Relaxed structures from a DFT study of Ge on Si's site next to interstitial N in Si (Fd-3m)

They can include metastable forms, forms that only their symmetry keeps from distorting, and reference structures, such as a clean host or a free molecule. Many lattices were held, and may come from another functional. Learned potentials proposed many of the starting structures, and made any amorphous part.

A supercell with the defect (1 Ge, 1 N and 215 Si atoms, net moment 1 μB), relaxed in r2SCAN:
217
Lattice="16.3327 0 0 0 0 16.3327 0 -16.3327 0" pbc="T T T"
Si 11.556 -15.65 0.689
Si 0.685 -15.647 0.69
Si 6.153 -15.649 0.688
Si 3.419 -12.912 0.689
Si 8.849 -12.929 0.676
Si 14.288 -12.918 0.687
Si 0.685 -10.179 0.682
Si 6.126 -10.205 0.68
Si 11.568 -10.208 0.677
Si 3.404 -7.483 0.674
Si 8.843 -7.488 0.683
Si 14.287 -7.516 0.69
Si 0.683 -4.776 0.689
Si 6.123 -4.763 0.674
Si 11.55 -4.781 0.694
Si 3.413 -2.046 0.687
Si 8.817 -2.047 0.682
Si 14.283 -2.049 0.693
Si 4.787 -14.282 2.032
Si 10.2 -14.288 2.046
Si 15.653 -14.281 2.038
Si 7.489 -11.567 2.039
Si 12.926 -11.562 2.045
Si 2.051 -11.543 2.031
Si 4.764 -8.842 2.039
Si 10.207 -8.849 2.041
Si 2.046 -6.133 2.046
Si 7.481 -6.124 2.041
Si 12.922 -6.149 2.035
Si 4.77 -3.407 2.045
Si 10.18 -3.411 2.034
Si 15.653 -3.412 2.041
Si 2.051 -0.68 2.037
Si 12.921 -0.68 2.041
Si 15.652 -8.851 2.053
Si 7.487 -0.682 2.053
Si 8.839 -15.652 3.406
Si 3.425 -15.647 3.378
Si 14.29 -15.649 3.391
Si 0.688 -12.908 3.377
Si 6.133 -12.926 3.408
Si 11.564 -12.926 3.4
Si 3.406 -10.197 3.409
Si 8.848 -10.21 3.404
Si 14.289 -10.205 3.406
Si 0.682 -7.495 3.405
Si 6.122 -7.484 3.404
Si 11.564 -7.495 3.411
Si 3.409 -4.771 3.4
Si 8.834 -4.768 3.413
Si 14.286 -4.788 3.38
Si 0.686 -2.045 3.39
Si 6.131 -2.046 3.405
Si 11.543 -2.048 3.379
Si 2.07 -14.264 4.708
Si 12.93 -14.288 4.749
Si 15.661 -11.557 4.748
Si 15.646 -6.141 4.749
Si 2.046 -3.406 4.748
Si 12.899 -3.433 4.707
Si 4.778 -0.674 4.747
Si 15.656 -0.68 4.739
Si 7.487 -14.29 4.773
Si 4.77 -11.562 4.764
Si 10.207 -11.57 4.768
Si 12.928 -8.851 4.773
Si 2.043 -8.843 4.776
Si 7.486 -8.847 4.762
Si 4.763 -6.126 4.771
Si 10.2 -6.131 4.768
Si 7.479 -3.406 4.779
Si 10.193 -0.687 4.75
Si 0.717 -15.62 6.045
Si 14.258 -2.078 6.035
Si 6.122 -15.653 6.13
Si 11.551 -15.651 6.089
Si 3.406 -12.926 6.117
Si 8.853 -12.933 6.134
Si 14.293 -12.914 6.091
Si 0.681 -10.21 6.131
Si 6.128 -10.204 6.13
Si 11.569 -10.216 6.134
Si 3.399 -7.477 6.139
Si 8.841 -7.491 6.132
Si 14.289 -7.487 6.131
Si 0.687 -4.789 6.087
Si 6.112 -4.764 6.142
Si 11.564 -4.768 6.121
Si 3.425 -2.047 6.09
Si 8.846 -2.044 6.133
Si 15.696 -14.257 7.397
Si 15.613 -3.444 7.384
Si 12.899 -0.723 7.39
Si 2.087 -0.64 7.394
Si 4.759 -14.287 7.488
Si 10.22 -14.302 7.484
Si 2.045 -11.575 7.489
Si 7.49 -11.569 7.489
Si 12.943 -11.581 7.483
Si 10.208 -8.851 7.49
Si 4.764 -8.843 7.489
Si 15.652 -8.847 7.49
Si 2.036 -6.107 7.492
Si 7.481 -6.126 7.492
Si 12.926 -6.12 7.489
Si 4.744 -3.397 7.495
Si 10.213 -3.406 7.491
Si 7.484 -0.681 7.492
Si 14.476 -15.838 8.595
Si 0.514 -1.877 8.586
Si 3.395 -15.655 8.845
Si 8.853 -15.657 8.849
Si 11.646 -13.007 8.84
Si 0.679 -12.942 8.846
Si 6.125 -12.929 8.848
Si 3.403 -10.208 8.849
Si 14.294 -10.215 8.85
Si 0.677 -7.478 8.848
Si 11.567 -7.487 8.85
Si 14.296 -4.754 8.839
Si 11.583 -2.038 8.843
Si 8.867 -10.229 8.854
Si 6.106 -7.469 8.855
Si 8.844 -4.765 8.851
Si 3.308 -4.674 8.868
Si 6.114 -2.039 8.851
N 15.654 -0.688 9.148
Ge 13.108 -14.472 10.166
Si 2.032 -14.303 10.217
Si 7.49 -14.292 10.205
Si 4.763 -11.57 10.212
Si 10.256 -11.616 10.195
Si 15.663 -11.573 10.208
Si 2.042 -8.839 10.205
Si 7.487 -8.848 10.204
Si 12.931 -8.85 10.207
Si 4.717 -6.078 10.192
Si 10.208 -6.123 10.213
Si 15.648 -6.114 10.206
Si 7.478 -3.403 10.207
Si 12.946 -3.391 10.213
Si 1.843 -3.208 10.166
Si 4.754 -0.675 10.21
Si 10.212 -0.692 10.208
Si 15.885 -0.908 10.843
Si 11.585 -15.695 11.579
Si 6.123 -15.649 11.567
Si 3.399 -12.935 11.573
Si 8.861 -12.937 11.563
Si 14.332 -12.949 11.577
Si 0.686 -10.205 11.565
Si 6.125 -10.204 11.568
Si 11.575 -10.221 11.564
Si 3.394 -7.466 11.561
Si 8.842 -7.486 11.57
Si 14.289 -7.482 11.566
Si 6.103 -4.755 11.563
Si 11.575 -4.758 11.572
Si 0.642 -4.712 11.558
Si 3.343 -2.002 11.556
Si 8.845 -2.048 11.567
Si 0.772 -15.551 11.78
Si 14.196 -2.136 11.777
Si 4.768 -14.291 12.936
Si 10.228 -14.299 12.917
Si 2.042 -11.564 12.933
Si 7.496 -11.568 12.921
Si 12.941 -11.587 12.915
Si 10.207 -8.855 12.922
Si 4.761 -8.832 12.92
Si 15.654 -8.843 12.922
Si 2.027 -6.089 12.901
Si 7.472 -6.12 12.921
Si 12.929 -6.129 12.936
Si 4.727 -3.384 12.9
Si 10.205 -3.403 12.934
Si 7.486 -0.679 12.923
Si 15.651 -14.232 13.031
Si 15.633 -3.466 13.038
Si 2.098 -0.663 13.038
Si 12.873 -0.683 13.027
Si 8.856 -15.656 14.282
Si 14.284 -15.649 14.332
Si 6.134 -12.926 14.284
Si 11.574 -12.933 14.287
Si 3.408 -10.2 14.283
Si 8.847 -10.208 14.29
Si 14.296 -10.214 14.279
Si 0.68 -7.47 14.273
Si 6.122 -7.483 14.289
Si 11.564 -7.494 14.287
Si 3.396 -4.755 14.281
Si 8.839 -4.768 14.286
Si 0.679 -2.046 14.328
Si 6.109 -2.038 14.27
Si 3.453 -15.636 14.361
Si 0.699 -12.888 14.35
Si 14.273 -4.818 14.362
Si 11.529 -2.061 14.35
Si 7.498 -14.29 15.641
Si 4.772 -11.561 15.642
Si 10.211 -11.57 15.647
Si 12.93 -8.858 15.64
Si 2.044 -8.832 15.634
Si 7.485 -8.845 15.649
Si 4.759 -6.118 15.643
Si 10.2 -6.132 15.646
Si 7.47 -3.402 15.633
Si 2.057 -14.277 15.682
Si 12.92 -14.282 15.671
Si 15.652 -11.54 15.678
Si 15.655 -6.161 15.685
Si 2.047 -3.41 15.668
Si 12.915 -3.42 15.684
Si 4.798 -0.684 15.683
Si 10.181 -0.681 15.679
Si 15.65 -0.682 15.678

A supercell with the defect (1 Ge, 1 N and 63 Si atoms, net moment 1 μB), relaxed in r2SCAN:
65
Lattice="10.8884 0 0 0 0 10.8885 0 -10.8885 0" pbc="T T T"
Si 0.692 -10.243 0.683
Si 3.437 -7.504 0.67
Si 8.855 -7.483 0.674
Si 0.684 -4.765 0.672
Si 6.105 -4.721 0.661
Si 8.789 -2.02 0.652
Si 6.223 -10.108 0.873
Si 3.323 -2.142 0.876
Si 10.23 -8.85 2.022
Si 2.046 -6.152 2.013
Si 7.489 -6.091 2.003
Si 10.174 -3.397 1.995
Si 4.762 -8.789 2.117
Si 4.752 -3.475 2.136
Si 1.994 -0.68 2.113
Si 7.542 -0.676 2.124
Si 3.399 -10.204 3.426
Si 8.903 -10.199 3.433
Si 0.684 -7.489 3.394
Si 6.149 -7.435 3.415
Si 3.385 -4.839 3.433
Si 8.849 -4.762 3.389
Si 0.626 -2.066 3.405
Si 6.128 -2.054 3.426
Si 7.529 -8.809 4.732
Si 1.999 -3.448 4.722
Si 2.037 -8.84 4.77
Si 4.772 -6.137 4.789
Si 10.211 -6.123 4.754
Si 7.498 -3.413 4.771
Si 4.77 -0.681 4.765
Si 10.214 -0.69 4.783
Si 3.359 -2.084 6.044
Si 0.665 -10.204 6.117
Si 6.165 -10.172 6.062
Si 3.396 -7.48 6.125
Si 8.858 -7.473 6.137
Si 0.665 -4.774 6.141
Si 6.135 -4.784 6.122
Si 8.864 -2.06 6.13
Si 4.809 -8.811 7.414
Si 4.724 -3.432 7.402
Si 2.009 -0.727 7.4
Si 7.533 -0.635 7.418
Si 10.215 -8.842 7.491
Si 2.044 -6.125 7.492
Si 7.496 -6.12 7.502
Si 10.202 -3.414 7.512
Si 3.573 -10.385 8.597
Si 5.957 -1.868 8.61
Si 0.73 -7.53 8.847
Si 6.126 -7.492 8.85
Si 3.412 -4.762 8.845
Si 8.853 -10.21 8.852
Si 8.792 -4.722 8.882
Si 0.689 -2.041 8.851
N 4.745 -0.681 9.14
Si 7.316 -3.243 10.149
Ge 2.192 -9.008 10.15
Si 7.489 -8.851 10.21
Si 4.774 -6.121 10.203
Si 10.221 -6.129 10.194
Si 2.062 -3.395 10.212
Si 10.208 -0.688 10.208
Si 5.017 -0.921 10.824

A supercell with the defect (1 Ge, 1 N and 63 Si atoms, net moment 1 μB), relaxed in HSE06:
65
Lattice="10.8884 0 0 0 0 10.8885 0 -10.8885 0" pbc="T T T"
Si 0.69 -10.244 0.685
Si 3.438 -7.502 0.671
Si 8.854 -7.482 0.674
Si 0.682 -4.765 0.672
Si 6.101 -4.718 0.661
Si 8.784 -2.015 0.652
Si 6.224 -10.103 0.876
Si 3.318 -2.144 0.879
Si 10.23 -8.848 2.022
Si 2.046 -6.151 2.013
Si 7.488 -6.089 2.001
Si 10.171 -3.394 1.991
Si 4.762 -8.786 2.118
Si 4.749 -3.475 2.137
Si 1.992 -0.68 2.114
Si 7.543 -0.67 2.126
Si 3.399 -10.204 3.425
Si 8.906 -10.198 3.437
Si 0.684 -7.489 3.395
Si 6.149 -7.433 3.415
Si 3.384 -4.841 3.435
Si 8.849 -4.761 3.387
Si 0.623 -2.067 3.404
Si 6.127 -2.052 3.423
Si 7.53 -8.807 4.73
Si 1.996 -3.449 4.719
Si 2.038 -8.84 4.77
Si 4.771 -6.14 4.791
Si 10.211 -6.122 4.753
Si 7.499 -3.411 4.766
Si 4.77 -0.681 4.764
Si 10.218 -0.69 4.785
Si 3.356 -2.086 6.04
Si 0.67 -10.204 6.12
Si 6.165 -10.171 6.059
Si 3.397 -7.484 6.129
Si 8.858 -7.472 6.137
Si 0.664 -4.774 6.141
Si 6.137 -4.785 6.117
Si 8.865 -2.06 6.127
Si 4.811 -8.817 7.419
Si 4.721 -3.436 7.392
Si 2.014 -0.729 7.403
Si 7.536 -0.633 7.412
Si 10.215 -8.842 7.489
Si 2.044 -6.126 7.491
Si 7.497 -6.116 7.501
Si 10.2 -3.414 7.512
Si 3.586 -10.4 8.606
Si 5.956 -1.871 8.591
Si 0.729 -7.531 8.848
Si 6.127 -7.491 8.849
Si 3.411 -4.762 8.844
Si 8.853 -10.209 8.851
Si 8.786 -4.716 8.885
Si 0.688 -2.043 8.851
N 4.755 -0.697 9.153
Ge 2.197 -9.013 10.152
Si 7.49 -8.849 10.21
Si 4.775 -6.119 10.201
Si 10.219 -6.126 10.193
Si 2.061 -3.396 10.212
Si 7.305 -3.232 10.151
Si 10.207 -0.688 10.207
Si 5.027 -0.93 10.837

A supercell with the defect (1 Ge, 1 N and 63 Si atoms, net moment 1 μB), relaxed in PBEsol:
65
Lattice="10.8884 0 0 0 0 10.8885 0 -10.8885 0" pbc="T T T"
Si 0.691 -10.239 0.683
Si 3.431 -7.505 0.665
Si 8.858 -7.479 0.671
Si 0.684 -4.765 0.67
Si 6.099 -4.718 0.664
Si 8.776 -2.01 0.652
Si 6.231 -10.101 0.874
Si 3.322 -2.152 0.878
Si 10.229 -8.848 2.021
Si 2.043 -6.154 2.012
Si 7.491 -6.088 1.996
Si 10.166 -3.395 1.982
Si 4.754 -8.788 2.113
Si 4.746 -3.485 2.147
Si 1.997 -0.675 2.11
Si 7.543 -0.67 2.134
Si 3.402 -10.206 3.428
Si 8.909 -10.196 3.442
Si 0.683 -7.49 3.396
Si 6.152 -7.436 3.406
Si 3.379 -4.851 3.442
Si 8.851 -4.761 3.386
Si 0.623 -2.07 3.394
Si 6.125 -2.054 3.423
Si 7.532 -8.802 4.733
Si 1.989 -3.452 4.718
Si 2.038 -8.841 4.77
Si 4.775 -6.149 4.79
Si 10.21 -6.122 4.755
Si 7.5 -3.411 4.765
Si 4.771 -0.683 4.769
Si 10.224 -0.691 4.783
Si 3.35 -2.084 6.036
Si 0.668 -10.202 6.121
Si 6.166 -10.169 6.061
Si 3.394 -7.484 6.13
Si 8.857 -7.465 6.142
Si 0.659 -4.774 6.147
Si 6.139 -4.788 6.113
Si 8.87 -2.064 6.125
Si 4.811 -8.813 7.421
Si 4.717 -3.441 7.384
Si 2.009 -0.73 7.405
Si 7.55 -0.627 7.407
Si 10.216 -8.837 7.491
Si 2.043 -6.124 7.492
Si 7.496 -6.11 7.509
Si 10.195 -3.417 7.522
Si 3.581 -10.395 8.607
Si 5.958 -1.868 8.571
Si 6.127 -7.488 8.85
Si 3.414 -4.763 8.843
Si 8.858 -10.207 8.854
Si 0.734 -7.531 8.851
Si 8.772 -4.705 8.901
Si 0.687 -2.042 8.854
N 4.76 -0.693 9.151
Ge 2.196 -9.016 10.146
Si 7.493 -8.846 10.207
Si 4.775 -6.121 10.204
Si 10.22 -6.122 10.189
Si 2.062 -3.397 10.209
Si 7.273 -3.205 10.159
Si 10.207 -0.688 10.212
Si 5.064 -0.965 10.839

A supercell with the defect (1 Ge, 1 N and 63 Si atoms, net moment 1 μB), relaxed in RPBE:
65
Lattice="10.8884 0 0 0 0 10.8885 0 -10.8885 0" pbc="T T T"
Si 0.687 -10.243 0.686
Si 3.436 -7.5 0.67
Si 8.856 -7.48 0.67
Si 0.683 -4.765 0.669
Si 6.101 -4.718 0.662
Si 8.781 -2.013 0.652
Si 6.229 -10.102 0.876
Si 3.32 -2.151 0.88
Si 10.227 -8.848 2.022
Si 2.043 -6.152 2.013
Si 7.489 -6.089 1.997
Si 10.169 -3.395 1.985
Si 4.757 -8.789 2.116
Si 4.748 -3.483 2.144
Si 1.996 -0.677 2.112
Si 7.544 -0.672 2.131
Si 3.4 -10.205 3.427
Si 8.908 -10.197 3.44
Si 0.682 -7.489 3.395
Si 6.152 -7.435 3.408
Si 3.38 -4.847 3.441
Si 8.85 -4.761 3.385
Si 0.625 -2.07 3.398
Si 6.125 -2.054 3.423
Si 7.531 -8.804 4.732
Si 1.991 -3.451 4.721
Si 2.036 -8.839 4.769
Si 4.774 -6.146 4.789
Si 10.209 -6.121 4.754
Si 7.5 -3.411 4.765
Si 4.77 -0.682 4.767
Si 10.223 -0.69 4.782
Si 3.354 -2.085 6.039
Si 0.668 -10.202 6.12
Si 6.166 -10.17 6.059
Si 3.394 -7.482 6.129
Si 8.856 -7.466 6.14
Si 0.659 -4.773 6.146
Si 6.14 -4.788 6.114
Si 8.871 -2.063 6.124
Si 4.811 -8.812 7.417
Si 4.721 -3.442 7.388
Si 2.009 -0.729 7.403
Si 7.547 -0.63 7.407
Si 10.214 -8.838 7.49
Si 2.042 -6.124 7.492
Si 7.497 -6.113 7.508
Si 10.196 -3.417 7.52
Si 3.578 -10.391 8.604
Si 5.966 -1.876 8.582
Si 0.726 -7.525 8.848
Si 6.127 -7.489 8.849
Si 3.413 -4.763 8.843
Si 8.856 -10.207 8.853
Si 8.775 -4.707 8.897
Si 0.688 -2.042 8.853
N 4.759 -0.692 9.152
Ge 2.193 -9.011 10.148
Si 7.491 -8.849 10.208
Si 4.775 -6.12 10.203
Si 10.216 -6.121 10.189
Si 2.062 -3.397 10.21
Si 7.287 -3.216 10.157
Si 10.206 -0.689 10.21
Si 5.06 -0.962 10.843
